Relaxed surfaces of Hf2Si (I4/mcm)

Miller indices refer to the conventional cell with roughly a = 6.5 Å, c = 5.1 Å. A slab's termination, or an adsorbate's site, needn't be the most stable one. Unless it was free, the lattice is the bulk crystal's, which may come from another functional.

A (101) slab (16 Hf and 8 Si atoms), relaxed in LDA:
24
Lattice="5.2249 0 0 1.2473 5.0738 0 0 0 29.7567" pbc="T T F"
Hf 4.462 4.719 7.647
Si 0.617 0.46 7.812
Hf 1.952 2.816 8.325
Hf 4.502 2.25 9.465
Si 5.893 4.598 9.887
Hf 2.036 0.287 10.224
Hf 1.991 2.848 11.507
Si 4.612 3.602 11.875
Hf 4.717 0.883 12.256
Hf 1.988 0.275 13.503
Si 3.354 2.628 13.881
Hf 5.968 3.396 14.252
Hf 4.718 0.885 15.505
Si 2.107 1.652 15.875
Hf 3.473 4.006 16.254
Hf 5.968 3.398 17.501
Si 0.848 0.678 17.881
Hf 3.47 1.433 18.249
Hf 3.424 3.993 19.533
Si 6.04 4.756 19.87
Hf 0.959 2.031 20.292
Hf 3.509 1.465 21.432
Si 4.843 3.821 21.945
Hf 2.245 4.636 22.11

A (211) slab (20 Hf and 10 Si atoms), relaxed in LDA:
30
Lattice="5.2249 0 0 1.4829 8.0891 0 0 0 26.2976" pbc="T T F"
Si 2.213 7.135 7.502
Hf 4.694 3.527 7.873
Hf 2.009 1.456 8.089
Hf 4.742 6.685 8.223
Hf 2.036 4.644 8.564
Si 4.637 0.883 8.679
Si 3.355 2.758 10.044
Hf 2.234 7.155 10.261
Hf 4.738 5.07 10.57
Hf 0.739 2.286 10.683
Hf 3.252 0.208 10.996
Si 2.122 4.594 11.285
Si 6.08 6.442 12.531
Hf 3.475 2.738 12.768
Hf 0.751 0.664 13.061
Hf 3.462 5.966 13.237
Hf 0.738 3.893 13.529
Si 3.358 0.188 13.766
Si 2.092 2.037 15.012
Hf 6.186 6.423 15.302
Hf 3.474 4.344 15.615
Hf 4.7 1.561 15.727
Hf 3.462 7.565 16.037
Si 0.858 3.873 16.254
Si 4.801 5.748 17.619
Hf 2.177 1.987 17.733
Hf 6.179 8.034 18.075
Hf 2.204 5.175 18.208
Hf 4.744 3.104 18.424
Si 3.483 7.585 18.796

A (110) slab (12 Hf and 6 Si atoms), relaxed in LDA with the first 6 atoms held:
18
Lattice="5.1057 0 0 2.5529 4.5588 0 0 0 27.2485" pbc="T T F"
Hf 2.553 0.852 12.059
Hf 2.553 3.707 12.059
Hf 5.106 2.279 13.487
Si 1.276 0 14.338
Si 3.829 0 14.338
Hf 2.553 2.279 15.19
Hf 5.106 0.852 7.606
Hf 5.106 3.707 7.606
Hf 2.553 2.279 8.798
Si 1.276 0 9.794
Si 3.829 0 9.794
Hf 5.106 2.279 10.591
Hf 5.106 0.849 16.631
Hf 5.106 3.71 16.631
Hf 2.553 2.279 18.049
Si 1.276 0 18.906
Si 3.829 0 18.906
Hf 5.106 2.279 19.546

A (112) slab (20 Hf and 10 Si atoms), relaxed in LDA:
30
Lattice="5.2249 0 0 0 9.1175 0 0 0 25.3048" pbc="T T F"
Hf 1.962 2.279 7.744
Si 0.623 0.008 8.097
Si 0.623 4.551 8.097
Hf 3.245 5.32 8.289
Hf 3.245 8.356 8.289
Hf 4.534 2.279 8.956
Hf 0.723 6.838 9.558
Hf 2.021 0.843 10.41
Hf 2.021 3.716 10.41
Si 4.639 4.57 10.447
Si 4.639 9.106 10.447
Hf 3.22 6.838 11.064
Hf 4.711 2.279 11.954
Si 3.354 4.577 12.652
Hf 0.741 5.427 12.652
Hf 0.741 8.249 12.652
Si 3.354 9.099 12.652
Hf 1.997 2.279 13.35
Hf 3.488 6.838 14.24
Hf 4.687 0.843 14.895
Hf 4.687 3.716 14.895
Si 2.069 4.57 14.858
Si 2.069 9.106 14.858
Hf 0.76 6.838 15.747
Hf 2.174 2.279 16.349
Hf 3.463 5.32 17.016
Hf 3.463 8.356 17.016
Si 0.86 0.008 17.208
Si 0.86 4.551 17.208
Hf 4.745 2.279 17.561

A (001) slab (20 Hf and 10 Si atoms), relaxed in LDA with the first 12 atoms held:
30
Lattice="6.4471 0 0 0 6.4471 0 0 0 26.4878" pbc="T T F"
Hf 2.214 1.01 11.329
Hf 5.437 2.214 11.329
Hf 1.01 4.233 11.329
Hf 4.233 5.437 11.329
Si 0 0 12.606
Si 3.224 3.224 12.606
Hf 4.233 1.01 13.882
Hf 1.01 2.214 13.882
Hf 5.437 4.233 13.882
Hf 2.214 5.437 13.882
Si 0 0 15.159
Si 3.224 3.224 15.159
Si 0 0 7.659
Si 3.224 3.224 7.659
Hf 4.275 1.051 8.8
Hf 1.051 2.172 8.8
Hf 5.396 4.275 8.8
Hf 2.172 5.396 8.8
Si 0 0 10.063
Si 3.224 3.224 10.063
Hf 2.207 1.017 16.478
Hf 5.43 2.207 16.478
Hf 1.017 4.24 16.478
Hf 4.24 5.43 16.478
Si 0 0 17.76
Si 3.224 3.224 17.76
Hf 4.247 1.024 18.915
Hf 1.024 2.2 18.915
Hf 5.423 4.247 18.915
Hf 2.2 5.423 18.915

A (312) slab (28 Hf and 14 Si atoms), relaxed in LDA:
42
Lattice="5.2249 0 0 0.2356 12.7479 0 0 0 25.7488" pbc="T T F"
Hf 3.265 3.209 7.637
Hf 0.775 5.178 7.768
Si 0.641 2.485 8.058
Si 3.461 8.802 8.094
Hf 3.333 6.135 8.651
Hf 0.766 8.232 8.716
Hf 4.725 11.048 9.119
Hf 1.95 0.421 9.283
Si 2.14 10.392 9.587
Si 4.66 4.019 9.75
Hf 4.491 1.319 10.169
Hf 2.046 3.426 10.275
Hf 0.781 6.196 10.702
Hf 3.492 8.303 10.801
Si 3.397 5.595 11.311
Si 0.848 11.951 11.296
Hf 0.767 9.274 11.732
Hf 3.454 11.364 11.845
Hf 1.984 1.364 12.266
Hf 4.721 3.473 12.401
Si 4.594 0.761 12.86
Si 2.114 7.17 12.889
Hf 1.987 4.458 13.348
Hf 4.724 6.567 13.482
Hf 3.489 9.315 13.903
Hf 0.952 11.405 14.017
Si 3.311 2.336 14.438
Si 0.87 8.727 14.453
Hf 3.451 12.376 14.947
Hf 0.702 1.735 15.047
Hf 4.661 4.505 15.474
Hf 2.217 6.611 15.58
Si 2.048 3.912 15.999
Si 4.803 10.287 16.162
Hf 4.758 7.51 16.466
Hf 2.218 9.631 16.63
Hf 0.953 12.447 17.033
Hf 3.374 1.795 17.097
Si 0.842 5.446 17.691
Si 3.483 11.877 17.655
Hf 0.708 2.753 17.981
Hf 3.443 4.722 18.112

A (332) slab (32 Hf and 16 Si atoms), relaxed in LDA:
48
Lattice="8.9127 0 0 0 9.1175 0 0 0 24.2981" pbc="T T F"
Si 7.746 4.623 7.539
Si 7.746 9.054 7.539
Hf 6.146 6.838 7.572
Hf 3.165 5.447 7.728
Hf 3.165 8.229 7.728
Hf 0.294 6.838 7.8
Si 5.517 0.032 8.824
Hf 3.867 2.279 8.835
Hf 7.061 2.279 8.849
Si 5.517 4.527 8.824
Hf 1.03 0.772 8.911
Hf 1.03 3.787 8.911
Si 3.304 0.006 10.231
Si 3.304 4.553 10.231
Hf 7.751 5.411 10.176
Hf 1.797 6.838 10.164
Hf 4.818 6.838 10.242
Hf 7.751 8.265 10.176
Hf 8.485 2.279 11.367
Hf 5.553 0.866 11.455
Hf 5.553 3.693 11.455
Si 1.097 4.565 11.527
Si 1.097 9.112 11.527
Hf 2.624 2.279 11.563
Hf 6.288 6.838 12.736
Si 7.816 0.006 12.771
Si 7.816 4.553 12.771
Hf 3.359 5.425 12.843
Hf 3.359 8.252 12.843
Hf 0.427 6.838 12.931
Hf 1.162 0.853 14.122
Hf 4.095 2.279 14.056
Hf 7.115 2.279 14.134
Hf 1.162 3.706 14.122
Si 5.609 4.564 14.067
Si 5.609 9.112 14.067
Hf 7.882 5.331 15.387
Hf 1.852 6.838 15.449
Hf 7.882 8.346 15.387
Si 3.396 4.59 15.475
Hf 5.046 6.838 15.463
Si 3.396 9.086 15.475
Hf 8.619 2.279 16.498
Hf 5.748 0.889 16.57
Hf 5.748 3.67 16.57
Hf 2.767 2.279 16.727
Si 1.167 0.064 16.759
Si 1.167 4.495 16.759

A (321) slab (28 Hf and 14 Si atoms), relaxed in LDA with the first 15 atoms held:
42
Lattice="5.2249 0 0 -1.0117 12.0339 0 0 0 26.6555" pbc="T T F"
Hf 4.482 0.478 11.404
Si 2.107 6.88 11.561
Hf 3.472 9.264 11.617
Hf -0.506 6.558 12.349
Si 0.859 8.942 12.405
Hf 4.721 3.31 12.563
Hf 1.987 4.601 13.091
Si -0.388 11.003 13.249
Hf 1.989 1.353 13.305
Hf 2.224 10.681 14.037
Si 4.601 1.031 14.093
Hf 2.226 7.433 14.25
Hf -0.507 8.724 14.779
Si 3.354 3.092 14.937
Hf 4.719 5.476 14.992
Hf 0.669 3.006 7.703
Hf 3.216 4.179 8.15
Hf 3.244 1.143 8.244
Si 0.964 10.671 8.186
Si 0.638 0.643 8.983
Hf 3.485 10.358 8.99
Hf 3.481 7.146 9.272
Hf 0.807 8.453 9.734
Hf 0.729 5.196 9.83
Si 4.585 2.769 9.95
Hf 1.966 2.461 10.637
Si 3.349 4.832 10.738
Hf 0.983 11.234 10.888
Hf 0.729 2.799 15.691
Si 2.107 5.169 15.739
Hf -0.314 11.555 15.978
Hf 3.178 0.82 16.445
Si 0.877 7.226 16.646
Hf 2.217 9.617 16.729
Hf 3.498 6.806 17.38
Si -0.401 9.249 17.499
Hf 3.414 3.65 17.574
Hf 0.765 4.854 18.019
Hf 0.668 1.72 18.322
Si 3.501 11.422 18.357
Hf 0.903 11.174 18.926
Si 3.218 1.473 19.129

A (111) slab (56 Hf and 28 Si atoms), relaxed in LDA:
84
Lattice="9.1175 0 0 0 13.6895 0 0 0 26.9018" pbc="T T F"
Hf 5.427 1.603 7.685
Hf 8.25 1.603 7.685
Hf 6.838 4.342 8.251
Si 4.621 5.816 8.313
Si 9.055 5.816 8.313
Si 4.56 12.779 8.281
Si 9.116 12.779 8.281
Hf 2.279 11.421 8.35
Hf 2.279 0.655 8.579
Hf 6.838 7.377 8.587
Hf 0.783 3.418 9.237
Hf 3.775 3.418 9.237
Hf 5.378 10.298 9.272
Hf 8.298 10.298 9.272
Hf 2.279 6.237 9.728
Hf 6.838 13.118 9.734
Si 0.015 7.756 9.95
Si 4.544 7.756 9.95
Si 0.018 0.926 10.085
Si 4.541 0.926 10.085
Hf 6.838 2.413 10.302
Hf 2.279 9.335 10.346
Hf 5.42 5.323 10.904
Hf 8.256 5.323 10.904
Hf 0.841 12.135 10.893
Hf 3.718 12.135 10.893
Hf 2.279 1.36 11.545
Hf 6.838 8.184 11.481
Si 4.562 2.849 11.775
Si 9.115 2.849 11.775
Si 4.576 9.689 11.786
Si 9.1 9.689 11.786
Hf 2.279 4.381 11.943
Hf 6.838 11.213 11.918
Hf 5.419 0.388 12.605
Hf 8.257 0.388 12.605
Hf 0.856 7.228 12.553
Hf 3.702 7.228 12.553
Hf 6.838 3.24 13.247
Hf 2.279 10.075 13.236
Si 0.008 4.772 13.45
Si 4.551 4.772 13.45
Si 4.567 11.594 13.452
Si 9.109 11.594 13.452
Hf 6.838 6.291 13.666
Hf 2.279 13.126 13.655
Hf 0.861 2.288 14.297
Hf 3.698 2.288 14.297
Hf 5.415 9.138 14.349
Hf 8.261 9.138 14.349
Hf 2.279 5.153 14.984
Hf 6.838 11.985 14.959
Si 0.018 6.677 15.116
Si 4.541 6.677 15.116
Si 0.003 13.517 15.127
Si 4.556 13.517 15.127
Hf 6.838 1.317 15.357
Hf 2.279 8.182 15.421
Hf 5.399 4.231 16.009
Hf 8.277 4.231 16.009
Hf 0.861 11.043 15.998
Hf 3.698 11.043 15.998
Hf 2.279 0.264 16.6
Hf 6.838 7.031 16.556
Si 4.577 1.75 16.817
Si 9.1 1.75 16.817
Si 4.574 8.61 16.952
Si 9.102 8.61 16.952
Hf 2.279 3.248 17.168
Hf 6.838 10.129 17.174
Hf 0.819 6.068 17.63
Hf 3.739 6.068 17.63
Hf 5.342 12.948 17.664
Hf 8.334 12.948 17.664
Hf 6.838 2.021 18.323
Hf 2.279 8.989 18.315
Si 0.001 3.587 18.621
Si 4.557 3.587 18.621
Hf 6.838 4.945 18.552
Si 0.062 10.55 18.589
Si 4.496 10.55 18.589
Hf 2.279 12.024 18.651
Hf 0.868 1.073 19.217
Hf 3.691 1.073 19.217

A (103) slab (28 Hf and 14 Si atoms), relaxed in LDA:
42
Lattice="6.4471 0 0 -3.2235 10.0019 0 0 0 26.0034" pbc="T T F"
Hf 1.033 2.094 7.691
Si -0.011 6.67 7.748
Hf 4.181 0.969 7.999
Si 3.223 3.415 8.423
Hf -1.069 9.056 8.395
Hf 2.173 7.924 8.676
Hf 4.266 5.856 9.142
Si -0.017 0.3 9.307
Hf 1.046 4.769 9.387
Hf 5.451 2.771 9.928
Si -0.015 7.208 10.099
Hf 2.192 1.606 10.283
Hf 1.003 9.645 10.791
Si 3.216 4.075 10.914
Hf -2.217 8.492 11.092
Hf 2.198 6.544 11.552
Si -0.011 0.966 11.778
Hf -1.01 5.385 11.865
Hf 1.013 3.457 12.423
Si -0.003 7.849 12.623
Hf 4.228 2.289 12.739
Hf 2.219 0.317 13.264
Si 3.226 4.759 13.38
Hf 2.211 9.152 13.581
Hf -2.214 7.223 14.139
Si 0.011 1.64 14.225
Hf 1.026 6.065 14.452
Hf -1.006 4.116 14.911
Si 0.007 8.533 15.089
Hf 2.22 2.963 15.212
Hf 4.255 1.001 15.72
Si 3.239 5.401 15.904
Hf -2.228 9.838 16.075
Hf 2.178 7.839 16.617
Si 0.017 2.306 16.696
Hf -1.043 6.752 16.861
Hf 1.051 4.685 17.327
Hf 4.293 3.552 17.609
Si 0 9.193 17.581
Hf 2.266 1.637 18.004
Hf 5.414 0.512 18.312
Si 3.235 5.938 18.255

A (321) slab (56 Hf and 28 Si atoms), relaxed in LDA:
84
Lattice="5.2249 0 0 -2.0234 24.0677 0 0 0 27.3417" pbc="T T F"
Hf 0.669 3.021 7.728
Hf 3.217 4.186 8.187
Si 0.997 10.549 8.229
Si -0.042 22.703 8.177
Hf 3.249 1.153 8.252
Hf 2.309 12.87 8.408
Si 0.644 0.651 8.983
Hf 3.542 10.294 9.044
Si -0.286 12.61 8.983
Hf 2.48 22.401 8.979
Hf 3.498 7.116 9.33
Hf 2.422 19.256 9.271
Hf -0.23 20.481 9.725
Hf 0.824 8.394 9.802
Si 3.591 14.819 9.792
Hf 0.736 5.183 9.873
Hf -0.315 17.288 9.912
Si 4.588 2.769 9.981
Hf 0.973 14.457 10.573
Si 2.302 16.863 10.625
Hf 1.966 2.455 10.654
Si 3.356 4.814 10.781
Hf 1.045 11.185 10.918
Hf -0.029 23.277 10.88
Hf 4.491 0.467 11.392
Hf 3.519 12.511 11.352
Si 1.075 18.933 11.55
Si 2.115 6.856 11.624
Hf 2.469 21.303 11.604
Hf 3.52 9.208 11.674
Hf -1.54 18.604 12.29
Hf -0.495 6.547 12.378
Si -0.144 20.986 12.395
Si 0.899 8.918 12.478
Hf 3.669 15.358 12.484
Hf 4.72 3.307 12.614
Hf 0.942 16.658 13.016
Hf 1.993 4.59 13.123
Si -1.4 23.047 13.245
Hf 1.995 1.345 13.308
Si -0.383 10.995 13.275
Hf 0.976 13.384 13.267
Hf 1.206 22.723 14.034
Si 4.602 1.021 14.097
Hf 2.225 10.684 14.074
Si 3.585 13.073 14.067
Hf 1.208 19.478 14.218
Hf 2.26 7.41 14.326
Hf -1.518 20.76 14.728
Si 3.345 3.081 14.947
Hf -0.467 8.71 14.857
Si 2.302 15.15 14.864
Hf 3.696 17.52 14.964
Hf 4.742 5.464 15.052
Hf 0.732 2.765 15.737
Hf -0.319 14.86 15.668
Si 1.087 17.211 15.717
Si 2.127 5.135 15.792
Hf -0.318 11.557 15.99
Hf -1.289 23.6 15.95
Hf 2.156 12.883 16.424
Hf 3.23 0.791 16.461
Si -0.154 19.254 16.561
Si 0.899 7.205 16.717
Hf 1.236 21.612 16.688
Hf 2.228 9.611 16.768
Hf 3.516 6.78 17.43
Si -1.386 21.299 17.361
Hf 2.378 15.673 17.539
Hf 2.465 18.885 17.469
Hf 3.432 3.586 17.617
Si -0.39 9.249 17.55
Hf -0.297 16.952 18.011
Hf 0.78 4.812 18.071
Hf -0.341 13.774 18.298
Hf 0.721 1.667 18.362
Si 3.487 11.458 18.359
Si 2.557 23.417 18.359
Hf 0.893 11.197 18.934
Si 2.205 13.518 19.112
Hf -0.048 22.915 19.089
Si 3.244 1.365 19.165
Hf -0.016 19.881 19.154
Hf 2.533 21.046 19.613
